Relaxed structures from a DFT study of an O vacancy near the interface of amorphous Hf0.5Zr0.5O2 on amorphous SiO2

They can include metastable forms and reference structures, such as a clean host or a free molecule. Learned potentials proposed many of the starting structures, and made any amorphous part.

A periodic cell (Hf20O149Si35Zr20), relaxed in r2SCAN:
224
Lattice="11 0 0 0 11 0 0 0 24.4819" pbc="T T T"
O 7.095 3.737 0.064
Hf 8.028 7.372 0.133
Si 8.037 2.41 0.187
Zr 3.303 10.751 0.283
O 0.808 8.67 0.475
O 1.218 3.303 0.57
O 7.068 1.293 0.922
Hf 4.32 7.578 0.953
O 9.341 2.829 1.093
Zr 10.638 4.669 1.177
O 6.234 7.983 1.204
O 1.575 0.267 1.31
Hf 10.808 10.27 1.259
O 9.089 8.753 1.351
Zr 7.315 10.139 1.468
O 8.691 5.93 1.553
O 3.999 0.872 1.915
O 3.432 9.265 1.938
O 9.123 0.186 1.968
Zr 2.261 2.137 2.106
O 0.642 5.933 2.337
O 4.234 3.346 2.492
O 3.418 6.694 2.53
Hf 5.71 1.943 2.735
O 5.9 10.819 2.935
O 0.264 1.656 3.043
O 7.412 3.022 2.987
O 0.23 9.085 2.969
Hf 9.292 1.933 3.115
O 9.821 4.167 3.246
Hf 7.869 4.995 3.228
O 7.573 9.093 3.242
Hf 1.677 7.643 3.332
O 1.761 3.632 3.449
Zr 9.36 8.214 3.379
Zr 3.773 10.473 3.574
Zr 3.912 4.992 3.683
O 5.936 5.459 3.66
O 2.584 1.032 3.978
O 8.202 0.63 4.311
Zr 0.366 5.005 4.417
O 8.342 6.629 4.384
O 10.93 7.118 4.5
O 2.77 8.787 4.575
O 5.342 1.722 4.663
O 2.178 6.018 4.697
Zr 6.786 10.04 4.854
Hf 1.135 1.992 5.029
O 10.002 2.362 5.235
O 9.21 9.078 5.298
O 4.776 10.172 5.277
O 3.919 3.915 5.418
O 7.615 4.38 5.465
O 0.334 0.148 5.633
O 4.457 6.334 5.645
O 6.211 8.154 5.576
Zr 6.499 6.176 5.741
O 1.284 3.879 5.888
Zr 9.19 0.32 6.061
O 10.143 5.287 6.127
Hf 4.169 8.393 6.212
Zr 9.791 7.31 6.297
Hf 4.477 2.202 6.395
Zr 9.012 3.585 6.64
O 2.47 1.639 6.66
Hf 2.77 5.191 6.66
O 8.24 1.736 7.14
O 8.023 6.732 7.137
O 0.472 8.039 7.189
Zr 0.872 10.089 7.2
O 2.828 9.737 7.379
O 4.964 0.547 7.57
O 3.181 7.04 7.559
O 5.894 2.944 7.69
O 9.803 10.322 7.782
O 3.418 3.72 8.018
O 5.112 8.769 7.987
O 10.984 3.02 8.092
O 1.251 5.518 8.09
O 5.792 5.771 8.187
Zr 6.739 1.097 8.41
Zr 1.838 2.254 8.558
O 8.741 4.197 8.591
O 0.935 0.433 8.704
Hf 1.661 7.422 8.872
Hf 7.765 6.035 9.039
Hf 4.026 10.341 9.008
Hf 5.076 4.05 9.344
Zr 10.812 4.63 9.293
O 9.762 6.494 9.326
Hf 4.888 7.377 9.414
O 3.376 1.286 9.553
O 8.452 1.211 9.745
O 3.172 8.521 9.726
O 0.416 8.928 9.667
O 6.066 10.48 9.708
Zr 10.107 10.808 9.765
O 6.925 7.614 9.881
O 3.782 5.795 10.024
O 5.967 2.242 10.157
O 6.846 4.667 10.317
O 1.392 3.55 10.361
O 1.078 6.282 10.575
Hf 7.977 2.979 10.702
O 9.052 9.291 10.729
O 9.845 3.727 11.008
Zr 10.402 7.678 10.995
O 10.905 0.921 11.143
O 3.973 3.64 11.114
Zr 7.044 9.375 11.101
O 3.865 10.578 11.345
O 5.091 8.304 11.372
Hf 4.181 1.66 11.475
Hf 2.578 5.074 11.54
Hf 0.281 2.624 11.965
O 8.959 6.635 12.018
Si 4.16 9.293 12.279
O 7.375 10.916 12.271
O 2.369 1.873 12.427
O 7.836 2.471 12.563
O 0.349 7.909 12.687
O 5.42 1.556 12.985
O 1.029 4.35 13.059
O 3.467 5.912 13.098
O 7.256 8.208 13.104
O 2.919 8.686 13.116
Si 6.99 1.209 13.152
Si 8.387 7.056 13.446
O 5.215 9.739 13.468
O 0.307 1.902 13.841
Si 1.834 1.418 13.924
O 1.956 10.848 14.1
Si 0.056 7.616 14.24
Si 6.144 8.675 14.249
O 9.642 4.164 14.349
O 7.7 5.865 14.289
O 9.453 7.802 14.426
Si 0.238 4.569 14.507
Si 4.305 6.043 14.464
O 5.336 7.316 14.515
Si 2.309 9.345 14.48
O 7.396 0.933 14.693
O 5.059 4.616 14.688
O 0.429 6.147 14.751
O 2.78 2.16 14.983
O 0.98 8.646 15.062
Si 8.401 4.749 15.241
O 7.007 9.398 15.412
O 3.413 9.313 15.661
O 7.215 3.794 15.835
O 3.452 6.284 15.841
O 0.705 3.88 15.89
Si 7.635 10.864 15.858
Si 5.597 3.907 16.05
O 9.191 10.915 16.341
O 4.935 2.453 16.357
Si 3.385 2.001 16.471
O 9.137 5.419 16.514
O 0.295 1.444 16.936
O 3.086 0.516 17.006
Si 3.363 9.944 17.148
O 6.829 0.289 17.185
Si 0.888 2.957 17.197
O 5.071 4.825 17.301
Si 4.192 6.202 17.291
Si 9.999 0.663 17.542
O 2.49 2.931 17.456
O 5.292 7.365 17.542
O 4.761 9.852 17.87
Si 8.917 5.712 18.078
O 2.362 9.073 18.07
O 9.147 1.813 18.339
O 7.589 6.541 18.281
Si 6.174 10.38 18.326
O 3.087 6.47 18.445
O 0.152 3.49 18.547
O 10.169 6.561 18.619
Si 6.427 7.525 18.686
O 7.018 9.036 18.66
O 10.372 10.576 18.688
O 8.702 4.34 18.894
Si 2.591 7.868 19.142
Si 9.693 3.107 19.163
O 5.992 0.267 19.642
O 1.204 7.582 19.848
Si 10.66 7.228 19.996
O 5.893 7.114 20.164
Si 9.914 10.213 20.204
O 3.63 8.361 20.3
O 9.879 8.607 20.346
O 8.446 10.781 20.556
Si 7.043 0.525 20.82
O 9.71 2.865 20.779
O 7.235 2.112 20.923
O 10.45 6.167 21.21
Si 4.723 7.559 21.195
O 10.963 10.909 21.232
Si 8.399 2.868 21.743
O 3.956 6.288 21.841
O 7.849 4.341 22.096
O 6.362 0.001 22.176
O 5.406 8.532 22.319
Si 0.468 0.321 22.705
O 1.031 1.86 22.719
O 1.064 7.492 22.669
O 5.234 4.225 22.777
Si 10.668 6.6 22.761
O 2.626 4.107 22.9
Si 3.907 5.139 23.002
O 1.764 10.265 23.032
Si 6.126 9.741 23.125
O 8.594 2.079 23.163
Si 6.725 4.646 23.235
O 9.442 7.481 23.267
Si 1.988 2.809 23.647
O 6.804 6.187 23.614
Si 1.637 8.654 23.6
O 10.784 5.367 23.82
O 7.5 9.338 23.891
O 10.453 10.991 23.888
O 3.215 8.585 23.98
O 3.102 1.81 24.28
O 3.96 5.898 24.424
O 5.266 10.274 24.41

A periodic cell (Hf20O149Si35Zr20, charge +1, net moment 1 μB), relaxed in r2SCAN:
224
Lattice="11 0 0 0 11 0 0 0 24.4819" pbc="T T T"
O 7.236 3.813 0.126
Hf 8.002 7.428 0.056
Si 8.152 2.46 0.22
Zr 3.337 10.752 0.28
O 1.38 3.098 0.447
O 0.961 8.696 0.52
O 7.166 1.333 0.936
Hf 4.343 7.59 0.953
O 9.467 2.86 1.13
O 6.234 8.071 1.176
O 9.177 8.838 1.162
Hf 10.844 10.274 1.201
O 1.589 0.36 1.322
Zr 0.037 4.482 1.3
Zr 7.401 10.171 1.417
O 8.503 6.278 1.768
O 4.015 0.902 1.944
O 9.229 0.259 1.983
O 3.46 9.289 1.988
Zr 2.28 2.175 2.181
O 0.288 6.269 2.376
O 4.22 3.328 2.546
O 3.358 6.732 2.507
Hf 5.732 1.925 2.742
O 1.637 4.114 2.8
O 0.168 9.101 2.937
O 5.975 10.76 2.901
O 7.436 3.01 3.012
Zr 9.453 7.839 3.007
O 7.803 9.028 3.14
O 0.339 1.875 3.189
Hf 9.287 1.949 3.153
O 9.795 4.195 3.249
Hf 7.821 5.018 3.258
Hf 1.667 7.741 3.313
Zr 3.859 5.04 3.626
Zr 3.807 10.519 3.602
O 5.889 5.466 3.661
O 2.57 1.109 4.056
O 8.174 0.589 4.327
Zr 0.273 5.118 4.391
O 8.377 6.606 4.431
O 5.271 1.681 4.633
O 10.905 7.243 4.578
O 2.754 8.861 4.592
O 2.122 6.06 4.659
Zr 6.908 9.859 4.725
Hf 1.035 1.838 5.183
O 4.881 10.106 5.222
O 9.917 2.245 5.309
O 3.867 3.909 5.364
O 7.563 4.345 5.469
O 6.172 8.052 5.519
O 8.914 9.144 5.547
O 1.276 3.818 5.605
O 4.38 6.315 5.635
O 0.262 0.04 5.801
Zr 6.423 6.101 5.806
Zr 9.158 0.266 6.091
O 10.091 5.247 6.117
Zr 9.669 7.371 6.236
Hf 4.138 8.395 6.177
Hf 4.431 2.21 6.376
Hf 2.724 5.194 6.599
O 2.446 1.645 6.732
Zr 8.968 3.562 6.656
O 8.09 1.672 7.125
O 7.961 6.676 7.143
O 0.371 8.011 7.224
O 2.76 9.773 7.379
Zr 0.771 10.018 7.449
O 4.996 0.541 7.522
O 3.136 7.034 7.529
O 5.804 2.991 7.697
O 9.675 10.413 7.904
O 10.98 3.028 8.014
O 3.354 3.761 8.001
O 1.207 5.489 8.032
O 5.079 8.783 7.954
O 5.742 5.787 8.168
Zr 6.641 1.205 8.519
Zr 1.815 2.256 8.626
O 8.696 4.175 8.608
O 0.862 0.475 8.861
Hf 1.635 7.367 8.857
Hf 4.006 10.338 8.979
Hf 7.743 6.057 9.052
Hf 5 4.098 9.341
Zr 10.778 4.624 9.271
O 9.732 6.478 9.342
Hf 4.857 7.391 9.396
O 3.411 1.301 9.53
O 0.405 8.928 9.616
O 3.144 8.524 9.691
O 6.045 10.51 9.709
O 8.414 1.317 9.783
O 6.898 7.658 9.842
Zr 9.982 10.902 9.881
O 3.738 5.817 10.019
O 5.94 2.307 10.171
O 6.781 4.728 10.326
O 1.338 3.529 10.359
O 1.046 6.252 10.546
Hf 7.947 3.08 10.749
O 9.02 9.291 10.756
O 9.826 3.773 11.022
Zr 10.389 7.688 10.987
O 3.914 3.648 11.11
Zr 7 9.376 11.133
O 10.797 0.927 11.3
O 5.057 8.305 11.347
O 3.829 10.58 11.332
Hf 4.13 1.661 11.492
Hf 2.546 5.087 11.57
Hf 0.238 2.657 12.023
O 8.948 6.636 11.998
O 7.396 10.965 12.218
Si 4.139 9.298 12.268
O 2.327 1.875 12.431
O 7.796 2.528 12.591
O 0.371 7.856 12.667
O 5.404 1.548 12.959
Si 6.982 1.226 13.138
O 1.035 4.37 13.076
O 3.46 5.918 13.104
O 7.258 8.207 13.088
O 2.922 8.696 13.132
Si 8.393 7.056 13.437
O 5.245 9.743 13.412
Si 1.824 1.425 13.95
O 0.305 1.937 13.895
O 1.951 10.854 14.105
Si 0.071 7.608 14.232
Si 6.145 8.675 14.236
O 9.653 4.182 14.35
O 7.711 5.875 14.295
O 9.468 7.809 14.396
Si 0.247 4.575 14.541
Si 4.307 6.045 14.471
O 5.328 7.325 14.49
Si 2.314 9.356 14.499
O 7.394 0.921 14.665
O 5.066 4.621 14.685
O 0.443 6.151 14.781
O 2.8 2.155 14.984
O 0.978 8.653 15.049
Si 8.411 4.76 15.255
O 7.01 9.395 15.391
O 3.42 9.316 15.676
O 7.225 3.798 15.829
Si 7.634 10.864 15.842
O 0.708 3.861 15.908
O 3.469 6.292 15.853
Si 5.607 3.909 16.05
O 9.184 10.915 16.331
O 4.949 2.454 16.35
Si 3.403 1.995 16.478
O 9.151 5.418 16.531
O 3.114 0.508 17.012
O 0.306 1.403 16.961
O 6.797 0.292 17.144
Si 0.894 2.924 17.21
Si 3.376 9.937 17.176
O 5.085 4.822 17.303
Si 4.221 6.207 17.299
O 2.498 2.914 17.46
O 5.341 7.355 17.529
Si 10.007 0.609 17.557
O 4.765 9.837 17.918
Si 8.937 5.666 18.11
O 2.37 9.064 18.092
O 7.64 6.541 18.319
Si 6.192 10.384 18.314
O 9.175 1.744 18.394
O 0.155 3.466 18.547
O 3.124 6.477 18.457
O 7.06 9.047 18.62
O 10.209 6.443 18.705
Si 6.471 7.535 18.678
O 10.342 10.464 18.66
O 8.683 4.269 18.875
Si 9.707 3.069 19.176
Si 2.604 7.859 19.167
O 6.059 0.29 19.619
O 1.224 7.557 19.88
Si 10.699 7.138 20.069
O 5.929 7.151 20.159
Si 9.921 10.114 20.193
O 3.635 8.343 20.335
O 9.878 8.508 20.388
O 8.476 10.717 20.593
Si 7.096 0.521 20.813
O 9.773 2.875 20.797
O 7.324 2.101 20.935
Si 4.76 7.559 21.202
O 0.017 10.812 21.172
O 10.57 6.073 21.299
Si 8.468 2.872 21.762
O 4.056 6.257 21.861
O 7.904 4.343 22.114
O 6.359 0.038 22.155
O 5.429 8.554 22.317
Si 0.54 0.257 22.624
O 1.133 1.781 22.585
O 1.161 7.415 22.745
O 2.726 4.05 22.858
O 5.307 4.177 22.854
Si 10.805 6.468 22.861
Si 3.981 5.107 23.018
O 1.821 10.204 22.997
Si 6.123 9.785 23.104
O 8.675 2.108 23.196
Si 6.794 4.646 23.26
O 9.536 7.296 23.353
Si 2.143 2.675 23.508
O 6.802 6.201 23.589
Si 1.726 8.625 23.606
O 7.524 9.37 23.831
O 10.523 10.97 23.823
O 3.283 1.648 24.027
O 0.002 5.281 23.968
O 3.309 8.59 23.979
O 3.987 5.88 24.443
O 5.31 10.33 24.414

A periodic cell (Hf20O149Si35Zr20, charge -1, net moment 1 μB), relaxed in r2SCAN:
224
Lattice="11 0 0 0 11 0 0 0 24.4819" pbc="T T T"
O 7.284 3.872 0.102
Hf 8.028 7.465 0.14
Si 8.183 2.51 0.225
Zr 3.362 10.793 0.277
O 1.476 3.129 0.446
O 0.966 8.721 0.524
O 7.188 1.391 0.931
Hf 4.33 7.611 0.972
O 9.504 2.9 1.112
O 6.215 8.067 1.153
O 9.169 8.9 1.227
Hf 10.86 10.309 1.219
O 1.61 0.399 1.276
Zr 0.105 4.501 1.33
Zr 7.405 10.25 1.44
O 8.503 6.38 1.847
O 4.022 0.954 1.916
O 9.256 0.305 1.969
O 3.474 9.318 1.971
Zr 2.312 2.201 2.212
O 0.415 6.248 2.347
O 3.37 6.753 2.527
O 4.254 3.356 2.572
Hf 5.763 1.959 2.792
O 1.696 4.117 2.842
O 5.925 10.822 2.895
O 7.446 3.09 2.973
O 0.185 9.155 2.955
O 0.363 1.908 3.14
O 7.688 9.117 3.135
Hf 9.281 1.999 3.159
O 9.824 4.257 3.223
Zr 9.369 8.052 3.185
Hf 7.844 5.082 3.283
Hf 1.642 7.743 3.315
Zr 3.819 10.529 3.598
Zr 3.879 5.067 3.661
O 5.903 5.506 3.669
O 2.589 1.125 4.047
O 8.1 0.707 4.241
Zr 0.293 5.141 4.406
O 8.348 6.643 4.495
O 10.919 7.242 4.561
O 2.758 8.869 4.583
O 5.294 1.718 4.672
O 2.136 6.078 4.691
Zr 6.859 9.963 4.801
Hf 1.012 1.853 5.142
O 9.927 2.316 5.233
O 9.05 9.076 5.288
O 4.822 10.162 5.274
O 3.845 3.905 5.372
O 7.588 4.382 5.473
O 6.153 8.089 5.531
O 0.255 0.034 5.61
O 1.266 3.839 5.632
O 4.392 6.307 5.647
Zr 6.446 6.142 5.819
Zr 9.043 0.265 6.073
O 10.113 5.312 6.123
Hf 4.138 8.399 6.189
Zr 9.679 7.39 6.262
Hf 4.402 2.205 6.398
Zr 9.012 3.571 6.631
Hf 2.725 5.186 6.619
O 2.395 1.615 6.71
O 8.138 1.777 7.11
O 7.966 6.734 7.18
O 0.414 8.02 7.207
Zr 0.798 10.055 7.224
O 2.769 9.705 7.392
O 4.873 0.545 7.574
O 3.16 7.01 7.562
O 5.804 2.944 7.68
O 9.75 10.234 7.801
O 10.984 3.045 8.007
O 3.345 3.708 7.996
O 1.208 5.5 8.05
O 5.074 8.748 7.974
O 5.752 5.748 8.168
Zr 6.703 1.046 8.349
Zr 1.791 2.219 8.606
O 8.724 4.177 8.598
O 0.841 0.432 8.709
Hf 1.62 7.401 8.843
Hf 3.985 10.316 9.004
Hf 7.734 6.007 9.051
Hf 5.025 4.014 9.333
Zr 10.778 4.619 9.279
O 9.717 6.461 9.379
Hf 4.841 7.353 9.399
O 3.317 1.248 9.578
O 8.404 1.175 9.715
O 3.135 8.49 9.727
O 0.389 8.9 9.691
O 5.995 10.445 9.721
Zr 10.035 10.765 9.758
O 6.874 7.576 9.892
O 3.756 5.763 10.031
O 5.897 2.217 10.179
O 6.794 4.631 10.299
O 1.341 3.521 10.357
O 1.05 6.245 10.552
Hf 7.935 2.942 10.656
O 9.013 9.237 10.747
O 9.809 3.684 10.988
Zr 10.388 7.651 11.011
O 3.91 3.606 11.114
Zr 6.995 9.346 11.08
O 10.845 0.885 11.151
O 5.049 8.271 11.387
O 3.819 10.554 11.374
Hf 4.175 1.631 11.473
Hf 2.542 5.049 11.536
Hf 0.236 2.582 11.96
O 8.965 6.592 12.068
Si 4.133 9.269 12.294
O 7.344 10.889 12.252
O 2.336 1.839 12.427
O 7.818 2.444 12.527
O 0.365 7.865 12.701
O 5.402 1.537 13.001
Si 6.976 1.188 13.127
O 0.985 4.325 13.051
O 3.429 5.877 13.112
O 7.248 8.186 13.108
O 2.914 8.659 13.163
Si 8.387 7.052 13.476
O 5.2 9.723 13.474
O 0.282 1.871 13.849
Si 1.811 1.39 13.922
O 1.933 10.821 14.138
Si 6.13 8.653 14.24
Si 0.06 7.59 14.251
O 9.608 4.151 14.37
O 7.698 5.89 14.363
O 9.46 7.812 14.44
Si 0.21 4.54 14.502
Si 4.282 6.027 14.465
O 5.312 7.3 14.502
Si 2.307 9.324 14.521
O 7.415 0.912 14.663
O 5.05 4.608 14.7
O 0.406 6.114 14.771
O 2.765 2.126 14.984
O 0.986 8.604 15.093
Si 8.396 4.751 15.286
O 6.993 9.375 15.406
O 3.409 9.301 15.711
Si 7.614 10.847 15.835
O 0.683 3.827 15.871
O 7.205 3.794 15.867
O 3.45 6.279 15.857
Si 5.587 3.905 16.064
O 4.918 2.455 16.364
O 9.157 10.884 16.357
Si 3.373 1.986 16.471
O 9.156 5.39 16.565
O 3.103 0.507 17.035
O 0.281 1.389 16.955
O 6.761 0.293 17.125
Si 0.864 2.914 17.183
Si 3.361 9.935 17.199
O 5.069 4.824 17.318
Si 4.211 6.213 17.296
O 2.465 2.909 17.451
O 5.335 7.362 17.514
Si 9.988 0.596 17.561
O 4.744 9.84 17.962
Si 8.923 5.66 18.135
O 2.35 9.074 18.12
O 7.624 6.54 18.316
Si 6.183 10.393 18.314
O 9.154 1.737 18.391
O 0.122 3.469 18.516
O 3.128 6.492 18.465
O 7.059 9.056 18.598
Si 6.462 7.547 18.666
O 10.348 10.467 18.671
O 10.182 6.44 18.75
O 8.656 4.264 18.898
Si 9.688 3.063 19.172
Si 2.599 7.864 19.187
O 6.077 0.302 19.618
O 1.221 7.534 19.89
Si 10.692 7.141 20.107
O 5.92 7.181 20.147
Si 9.935 10.13 20.21
O 3.627 8.361 20.349
O 9.892 8.526 20.408
O 8.483 10.725 20.591
Si 7.107 0.533 20.82
O 9.783 2.869 20.788
O 7.337 2.113 20.929
Si 4.767 7.589 21.214
O 0.026 10.847 21.173
O 10.558 6.094 21.343
Si 8.479 2.889 21.762
O 4.067 6.281 21.855
O 7.926 4.369 22.079
O 6.378 0.049 22.159
O 5.449 8.587 22.308
Si 0.545 0.281 22.638
O 1.128 1.81 22.597
O 2.766 4.059 22.824
O 5.351 4.231 22.842
O 1.174 7.438 22.751
Si 10.817 6.494 22.909
Si 4.004 5.13 23.017
O 1.822 10.222 22.984
Si 6.153 9.8 23.125
O 8.686 2.136 23.192
Si 6.84 4.705 23.246
O 9.569 7.333 23.419
Si 2.187 2.686 23.493
O 6.87 6.259 23.562
Si 1.735 8.653 23.616
O 7.55 9.397 23.849
O 10.519 10.979 23.819
O 3.338 1.633 23.909
O 0.035 5.285 23.976
O 3.322 8.616 23.969
O 3.992 5.899 24.437
O 5.338 10.36 24.419

A periodic cell (Hf20O149Si35Zr20, charge -2), relaxed in r2SCAN:
224
Lattice="11 0 0 0 11 0 0 0 24.4819" pbc="T T T"
O 7.31 3.882 0.084
Si 8.205 2.52 0.223
Hf 8.037 7.468 0.155
Zr 3.379 10.799 0.288
O 1.506 3.128 0.446
O 0.972 8.722 0.515
O 7.215 1.396 0.917
Hf 4.328 7.61 0.983
O 9.526 2.906 1.107
O 6.214 8.051 1.138
O 9.18 8.906 1.227
Hf 10.876 10.313 1.226
O 1.626 0.403 1.266
Zr 0.13 4.497 1.357
Zr 7.423 10.264 1.449
O 4.04 0.96 1.912
O 8.503 6.391 1.857
O 9.283 0.303 1.985
O 3.483 9.318 1.972
Zr 2.336 2.208 2.221
O 0.418 6.254 2.358
O 3.37 6.752 2.534
O 4.279 3.35 2.588
Hf 5.794 1.943 2.825
O 1.732 4.135 2.838
O 7.45 3.114 2.947
O 5.92 10.811 2.886
O 0.204 9.16 2.95
O 0.384 1.935 3.119
O 7.684 9.119 3.127
Hf 9.275 2.007 3.166
O 9.836 4.269 3.221
Zr 9.374 8.069 3.198
Hf 7.848 5.093 3.3
Hf 1.645 7.74 3.33
Zr 3.835 10.525 3.609
Zr 3.88 5.06 3.669
O 5.904 5.515 3.669
O 2.601 1.124 4.043
O 8.023 0.752 4.207
Zr 0.275 5.161 4.435
O 8.358 6.661 4.502
O 10.925 7.265 4.573
O 2.767 8.87 4.588
O 5.287 1.721 4.69
O 2.131 6.082 4.704
Zr 6.872 9.976 4.809
Hf 1.011 1.857 5.121
O 9.931 2.329 5.199
O 9.06 9.101 5.252
O 4.817 10.172 5.293
O 3.829 3.902 5.376
O 0.267 0.032 5.543
O 7.613 4.39 5.458
O 6.142 8.082 5.517
O 1.251 3.847 5.639
O 4.388 6.297 5.656
Zr 6.446 6.142 5.824
Zr 9.024 0.268 6.05
O 10.108 5.351 6.146
Hf 4.149 8.399 6.195
Zr 9.672 7.426 6.276
Hf 4.391 2.205 6.413
Zr 9.035 3.556 6.631
Hf 2.721 5.19 6.625
O 2.381 1.614 6.704
O 8.096 1.801 7.066
O 7.955 6.759 7.186
O 0.431 8.031 7.203
Zr 0.808 10.078 7.166
O 2.769 9.692 7.4
O 4.851 0.549 7.585
O 3.173 7.005 7.58
O 5.782 2.95 7.692
O 9.767 10.164 7.764
O 10.974 3.063 8.002
O 3.327 3.705 8.003
O 5.076 8.745 7.982
O 1.204 5.513 8.058
O 5.744 5.746 8.175
Zr 6.722 1.02 8.308
Zr 1.776 2.219 8.601
O 8.727 4.185 8.604
O 0.814 0.445 8.661
Hf 1.616 7.419 8.835
Hf 7.724 6.001 9.042
Hf 3.979 10.321 9.006
Hf 5.017 4.006 9.341
Zr 10.77 4.632 9.282
O 9.704 6.469 9.394
Hf 4.832 7.351 9.403
O 3.284 1.24 9.59
O 8.386 1.156 9.683
O 3.133 8.492 9.739
O 0.39 8.898 9.717
O 5.974 10.452 9.727
Zr 10.031 10.73 9.707
O 6.865 7.561 9.904
O 3.752 5.76 10.044
O 5.864 2.218 10.211
O 6.788 4.622 10.294
O 1.329 3.523 10.357
Hf 7.922 2.925 10.622
O 1.043 6.247 10.553
O 9.016 9.226 10.757
O 9.798 3.667 10.98
Zr 10.387 7.651 11.02
O 10.838 0.872 11.11
O 3.886 3.603 11.125
Zr 6.994 9.347 11.051
O 5.046 8.271 11.403
O 3.814 10.557 11.392
Hf 4.181 1.629 11.471
Hf 2.526 5.047 11.53
Hf 0.222 2.556 11.936
O 8.976 6.58 12.097
Si 4.132 9.271 12.303
O 7.316 10.871 12.262
O 2.324 1.824 12.426
O 7.817 2.423 12.503
O 0.367 7.867 12.715
O 5.394 1.541 13.021
O 0.965 4.312 13.044
Si 6.967 1.183 13.12
O 3.41 5.875 13.119
O 7.247 8.183 13.113
O 2.909 8.659 13.171
Si 8.387 7.056 13.49
O 5.181 9.723 13.501
O 0.263 1.858 13.838
Si 1.793 1.38 13.914
Si 6.127 8.651 14.237
O 1.908 10.813 14.16
Si 0.055 7.582 14.259
O 9.589 4.14 14.377
O 7.693 5.901 14.387
Si 0.193 4.527 14.488
Si 4.272 6.03 14.461
O 5.307 7.296 14.505
O 9.458 7.817 14.459
Si 2.3 9.317 14.528
O 7.421 0.914 14.659
O 5.042 4.611 14.702
O 0.387 6.1 14.771
O 2.746 2.115 14.983
O 0.99 8.582 15.111
Si 8.389 4.751 15.295
O 6.989 9.372 15.408
O 3.401 9.3 15.721
Si 7.608 10.845 15.826
O 0.671 3.814 15.86
O 7.196 3.796 15.876
O 3.445 6.28 15.859
Si 5.577 3.906 16.063
O 4.905 2.457 16.361
O 9.15 10.874 16.361
Si 3.362 1.984 16.464
O 9.155 5.381 16.576
O 3.104 0.508 17.045
O 0.276 1.38 16.954
O 6.753 0.295 17.118
Si 0.854 2.908 17.171
Si 3.359 9.936 17.205
O 5.061 4.823 17.32
Si 4.211 6.216 17.293
O 2.454 2.907 17.446
O 5.34 7.361 17.507
Si 9.983 0.587 17.561
O 4.742 9.838 17.97
Si 8.92 5.653 18.144
O 2.347 9.079 18.132
O 7.625 6.54 18.322
Si 6.183 10.394 18.31
O 9.149 1.729 18.388
O 0.111 3.467 18.502
O 3.134 6.499 18.467
O 7.061 9.056 18.591
Si 6.462 7.549 18.663
O 10.349 10.461 18.671
O 10.178 6.429 18.769
O 8.645 4.255 18.901
Si 9.684 3.056 19.167
Si 2.6 7.866 19.194
O 6.085 0.303 19.615
O 1.222 7.524 19.889
Si 10.695 7.132 20.124
O 5.915 7.186 20.141
Si 9.943 10.128 20.215
O 3.625 8.363 20.356
O 9.901 8.523 20.415
O 8.487 10.717 20.587
Si 7.114 0.529 20.822
O 9.793 2.864 20.779
O 7.351 2.108 20.924
Si 4.771 7.593 21.219
O 0.031 10.853 21.171
O 10.568 6.088 21.359
Si 8.491 2.889 21.759
O 4.074 6.281 21.854
O 7.934 4.37 22.058
O 6.384 0.047 22.157
O 5.458 8.593 22.302
Si 0.556 0.281 22.641
O 1.139 1.811 22.595
O 1.187 7.438 22.749
O 2.783 4.054 22.815
O 5.367 4.239 22.836
Si 10.833 6.491 22.929
Si 4.016 5.129 23.018
O 1.829 10.219 22.97
Si 6.167 9.799 23.13
O 8.707 2.143 23.185
Si 6.859 4.716 23.235
O 9.583 7.33 23.43
Si 2.204 2.681 23.493
O 6.893 6.269 23.539
Si 1.747 8.656 23.614
O 7.565 9.395 23.843
O 10.528 10.982 23.817
O 3.359 1.624 23.884
O 0.06 5.285 23.992
O 3.333 8.616 23.967
O 3.997 5.897 24.435
O 5.352 10.362 24.418
